Relaxed structures from a DFT study of the asymmetric 34.3° tilt grain boundary about [110], (-6 6 5)/(1 -1 -3) in CsCl-type RuAl

They can include metastable forms and reference structures, such as a clean host or a free molecule. Learned potentials proposed many of the starting structures, and made any amorphous part.

A form of the boundary (165 Al and 165 Ru atoms), relaxed in r2SCAN:
330
Lattice="4.2186 0 0.001 2.1093 20.881 0.0047 -0.0153 -3.1552 50.4478" pbc="T T T"
Al 2.109 0 0
Ru 4.218 8.614 0.157
Al 2.109 17.216 0.293
Ru 2.109 4.96 0.466
Al 4.218 13.557 0.599
Ru 4.219 1.296 0.758
Al 2.108 9.904 0.906
Ru 4.219 18.508 1.051
Al 4.218 6.252 1.227
Ru 2.109 14.85 1.35
Al 2.109 2.591 1.512
Ru 4.217 11.195 1.668
Al 2.109 19.803 1.799
Ru 2.109 7.541 1.975
Al 4.218 16.141 2.107
Ru 4.218 3.888 2.282
Al 2.108 12.488 2.414
Ru 2.109 0.218 2.563
Al 4.218 8.829 2.728
Ru 2.109 17.433 2.864
Al 2.108 5.182 3.046
Ru 4.217 13.776 3.174
Al 4.218 1.516 3.315
Ru 2.108 10.125 3.479
Al 4.218 18.723 3.611
Ru 4.217 6.466 3.809
Al 2.108 15.067 3.917
Ru 2.108 2.815 4.074
Al 4.218 11.41 4.243
Ru 2.108 20.023 4.355
Al 2.108 7.76 4.537
Ru 4.218 16.354 4.684
Al 4.217 4.112 4.87
Ru 2.109 12.705 4.988
Al 2.108 0.437 5.127
Ru 4.217 9.043 5.299
Al 2.108 17.656 5.432
Ru 2.108 5.405 5.631
Al 4.218 13.987 5.759
Ru 4.218 1.737 5.867
Al 2.108 10.343 6.052
Ru 4.217 18.942 6.165
Al 4.218 6.687 6.418
Ru 2.108 15.285 6.485
Al 2.108 3.032 6.619
Ru 4.217 11.626 6.811
Al 2.108 20.241 6.896
Ru 2.108 7.969 7.09
Al 4.218 16.574 7.264
Ru 4.218 4.344 7.473
Al 2.108 12.921 7.573
Ru 2.108 0.65 7.692
Al 4.218 9.277 7.867
Ru 2.108 17.873 7.996
Al 2.108 5.669 8.267
Ru 4.217 14.21 8.331
Al 4.217 1.937 8.403
Ru 2.108 10.54 8.628
Al 4.217 19.147 8.698
Ru 4.217 6.971 9.032
Al 2.108 15.511 9.045
Ru 2.108 3.242 9.149
Al 4.217 11.811 9.355
Ru 4.217 -0.444 9.47
Al 2.108 8.197 9.568
Ru 4.218 16.799 9.842
Al 4.218 4.728 10.048
Ru 2.108 13.164 10.16
Al 2.109 0.89 10.271
Ru 4.217 9.354 10.642
Al 2.108 18.085 10.617
Al 4.217 14.442 10.942
Ru 4.218 2.206 10.971
Al 2.108 10.852 11.134
Ru 2.109 6.08 11.237
Ru 4.217 19.409 11.23
Al 2.109 3.577 11.499
Ru 2.108 15.713 11.627
Ru 4.217 12.031 11.874
Ru 4.22 0.089 12.011
Al 2.108 8.464 12.165
Al 4.217 17.102 12.349
Ru 4.218 4.276 12.589
Al 4.218 6.779 12.834
Al 2.108 13.372 12.752
Ru 4.217 9.448 13.268
Al 2.11 -0.472 13.361
Ru 2.109 2.088 13.396
Ru 2.106 18.499 13.354
Al 2.108 4.793 13.92
Ru 4.218 14.522 13.918
Al 2.108 16.067 13.896
Al 4.218 11.847 14.201
Ru 2.108 7.341 14.274
Ru 4.219 0.2 14.53
Al 4.218 2.832 14.744
Al 2.108 9.866 14.84
Al 4.218 16.874 15.088
Ru 4.218 5.45 15.217
Ru 2.109 12.513 15.256
Ru 4.219 19.284 15.428
Al 4.218 7.99 15.627
Al 2.109 0.978 15.789
Al 2.109 14.831 16.031
Ru 2.109 3.49 16.127
Ru 4.217 10.491 16.188
Ru 2.109 17.427 16.189
Al 2.108 6.03 16.575
Al 4.218 13.003 16.71
Al 4.218 -0.961 16.775
Ru 2.108 8.551 17.042
Ru 4.218 1.607 17.081
Ru 4.218 15.498 17.167
Al 4.218 4.145 17.473
Al 2.108 11.082 17.535
Al 4.217 18.024 17.659
Ru 4.217 6.674 17.935
Ru 2.109 -0.307 18.038
Ru 2.108 13.573 18.105
Al 2.108 2.237 18.424
Al 4.218 9.186 18.42
Al 2.108 16.135 18.517
Ru 2.108 4.764 18.849
Ru 4.217 11.698 18.937
Ru 2.108 18.654 18.973
Al 2.107 7.29 19.308
Al 4.218 0.333 19.367
Al 4.217 14.228 19.422
Ru 4.217 2.877 19.769
Ru 2.108 9.806 19.796
Ru 4.217 16.758 19.87
Al 4.217 5.403 20.204
Al 2.107 12.32 20.317
Al 4.217 19.311 20.293
Ru 2.108 0.977 20.701
Ru 4.217 7.921 20.681
Ru 2.108 14.861 20.765
Al 2.107 3.505 21.126
Al 4.217 10.44 21.171
Al 2.107 17.395 21.214
Ru 4.217 -0.936 21.629
Ru 2.108 6.03 21.573
Ru 4.217 12.965 21.663
Al 4.217 1.603 22.042
Al 2.107 8.551 22.047
Al 4.217 15.501 22.111
Ru 4.217 4.137 22.481
Ru 2.108 11.07 22.542
Ru 4.217 18.043 22.545
Al 4.217 6.659 22.938
Al 2.108 -0.298 22.964
Al 2.107 13.601 23.008
Ru 2.108 2.237 23.395
Ru 4.217 9.181 23.415
Ru 2.108 16.133 23.459
Al 2.108 4.768 23.836
Al 4.217 11.703 23.902
Al 2.107 18.675 23.882
Ru 4.217 0.334 24.308
Ru 2.108 7.292 24.299
Ru 4.217 14.236 24.357
Al 4.217 2.872 24.737
Al 2.107 9.812 24.786
Al 4.217 16.771 24.797
Ru 2.108 -1.573 25.224
Ru 4.217 5.399 25.193
Ru 2.107 12.337 25.255
Al 2.107 0.965 25.652
Al 4.217 7.924 25.662
Al 2.108 14.864 25.712
Ru 2.108 3.5 26.091
Ru 4.217 10.444 26.15
Ru 2.108 17.402 26.141
Al 2.108 6.033 26.546
Al 4.217 -0.939 26.566
Al 4.217 12.968 26.612
Ru 4.217 1.603 26.99
Ru 2.108 8.555 27.034
Ru 4.217 15.499 27.054
Al 4.217 4.135 27.441
Al 2.108 11.076 27.511
Al 4.217 18.034 27.485
Ru 2.108 -0.307 27.903
Ru 4.217 6.666 27.906
Ru 2.108 13.599 27.968
Al 2.108 2.234 28.337
Al 4.217 9.185 28.401
Al 2.108 16.133 28.406
Ru 2.108 4.771 28.785
Ru 2.107 18.671 28.82
Ru 4.217 11.706 28.875
Al 4.217 0.341 29.234
Al 2.108 7.296 29.278
Al 4.217 14.231 29.323
Ru 4.217 2.875 29.684
Ru 4.217 16.759 29.748
Ru 2.108 9.815 29.767
Al 4.217 5.415 30.131
Al 2.108 -1.575 30.156
Al 2.107 12.333 30.244
Ru 2.108 0.978 30.579
Ru 4.217 7.93 30.652
Ru 2.108 14.859 30.679
Al 2.107 3.507 31.026
Al 4.217 10.446 31.14
Al 2.107 17.403 31.082
Ru 4.217 -0.918 31.475
Ru 2.108 6.038 31.512
Ru 4.216 12.972 31.6
Al 4.217 1.601 31.931
Al 2.107 8.55 32.029
Al 4.217 15.499 32.024
Ru 4.216 4.163 32.344
Ru 4.215 18.043 32.41
Ru 2.108 11.062 32.514
Al 2.107 -0.288 32.789
Al 4.217 6.654 32.914
Al 2.107 13.591 32.975
Ru 2.107 2.238 33.281
Ru 4.216 9.185 33.407
Ru 2.107 16.128 33.367
Al 2.107 4.733 33.738
Al 2.106 18.697 33.673
Al 4.217 11.705 33.874
Ru 4.216 0.309 34.26
Ru 2.107 7.245 34.261
Ru 4.216 14.246 34.322
Al 4.216 2.905 34.417
Al 4.216 16.758 34.659
Al 2.107 9.746 34.821
Ru 2.106 -1.549 35.021
Ru 4.216 5.223 35.192
Ru 2.107 12.286 35.231
Al 2.107 0.862 35.36
Al 4.216 7.87 35.608
Al 2.106 14.904 35.704
Ru 2.106 17.536 35.918
Al 2.106 5.889 36.248
Ru 4.216 10.395 36.175
Ru 2.107 3.214 36.531
Al 4.216 12.943 36.529
Al 4.217 1.668 36.552
Ru 4.218 -0.763 37.095
Ru 4.216 15.647 37.053
Al 4.214 18.208 37.088
Ru 2.107 8.288 37.181
Al 2.107 10.957 37.614
Al 4.217 4.364 37.697
Ru 2.107 13.46 37.859
Al 2.108 0.634 38.1
Al 4.216 9.272 38.284
Ru 2.105 17.647 38.437
Ru 2.108 5.705 38.575
Ru 4.217 2.023 38.821
Al 4.216 14.159 38.95
Ru 2.107 -1.673 39.219
Ru 4.216 11.656 39.212
Al 4.217 6.884 39.314
Al 2.107 3.294 39.506
Ru 2.106 15.53 39.477
Al 4.216 -0.349 39.832
Ru 2.108 8.382 39.806
Al 4.216 16.846 40.177
Ru 4.217 4.572 40.289
Al 2.107 13.008 40.4
Ru 2.107 0.937 40.607
Al 4.217 9.539 40.881
Ru 2.107 18.18 40.978
Al 2.107 5.924 41.094
Ru 4.216 14.494 41.299
Al 4.216 2.225 41.403
Ru 2.107 10.765 41.416
Al 2.107 -1.411 41.75
Ru 4.216 7.196 41.821
Al 2.107 15.799 42.045
Ru 2.107 3.526 42.117
Al 4.216 12.067 42.182
Ru 4.217 -0.137 42.452
Al 2.107 8.459 42.582
Ru 4.217 17.086 42.757
Al 4.217 4.815 42.876
Ru 2.107 13.391 42.975
Al 2.107 1.162 43.184
Ru 4.216 9.767 43.358
Al 4.217 -2.505 43.552
Ru 2.107 6.11 43.638
Al 4.216 14.704 43.829
Ru 4.216 2.451 43.964
Al 2.107 11.049 44.031
Ru 2.107 -1.206 44.284
Al 4.217 7.393 44.396
Ru 2.107 15.999 44.581
Al 2.107 3.749 44.69
Ru 4.216 12.331 44.818
Al 4.216 0.08 45.017
Ru 2.107 8.693 45.15
Al 4.217 17.299 45.321
Ru 4.216 5.031 45.461
Al 2.107 13.624 45.579
Ru 2.107 1.382 45.764
Al 4.217 9.976 45.912
Ru 4.216 -2.288 46.094
Al 2.107 6.326 46.205
Ru 4.216 14.921 46.374
Al 4.216 2.669 46.531
Ru 2.107 11.27 46.639
Al 2.107 -0.987 46.837
Ru 4.216 7.611 46.97
Al 2.107 16.22 47.134
Ru 2.107 3.96 47.275
Al 4.216 12.554 47.403
Ru 4.216 0.303 47.584
Al 2.107 8.907 47.72
Ru 4.216 17.518 47.885
Al 4.217 5.248 48.034
Ru 2.107 13.848 48.167
Al 2.107 1.595 48.341
Ru 4.216 10.195 48.474
Al 4.216 -2.067 48.649
Ru 2.107 6.541 48.781
Al 4.216 15.145 48.937
Ru 4.216 2.886 49.099
Al 2.107 11.484 49.221
Ru 2.106 -0.772 49.397
Al 4.216 7.832 49.543
Ru 2.106 16.44 49.691
Al 2.106 4.179 49.849
Ru 4.216 12.776 49.983
Al 4.215 0.52 50.156
Ru 2.106 9.122 50.291
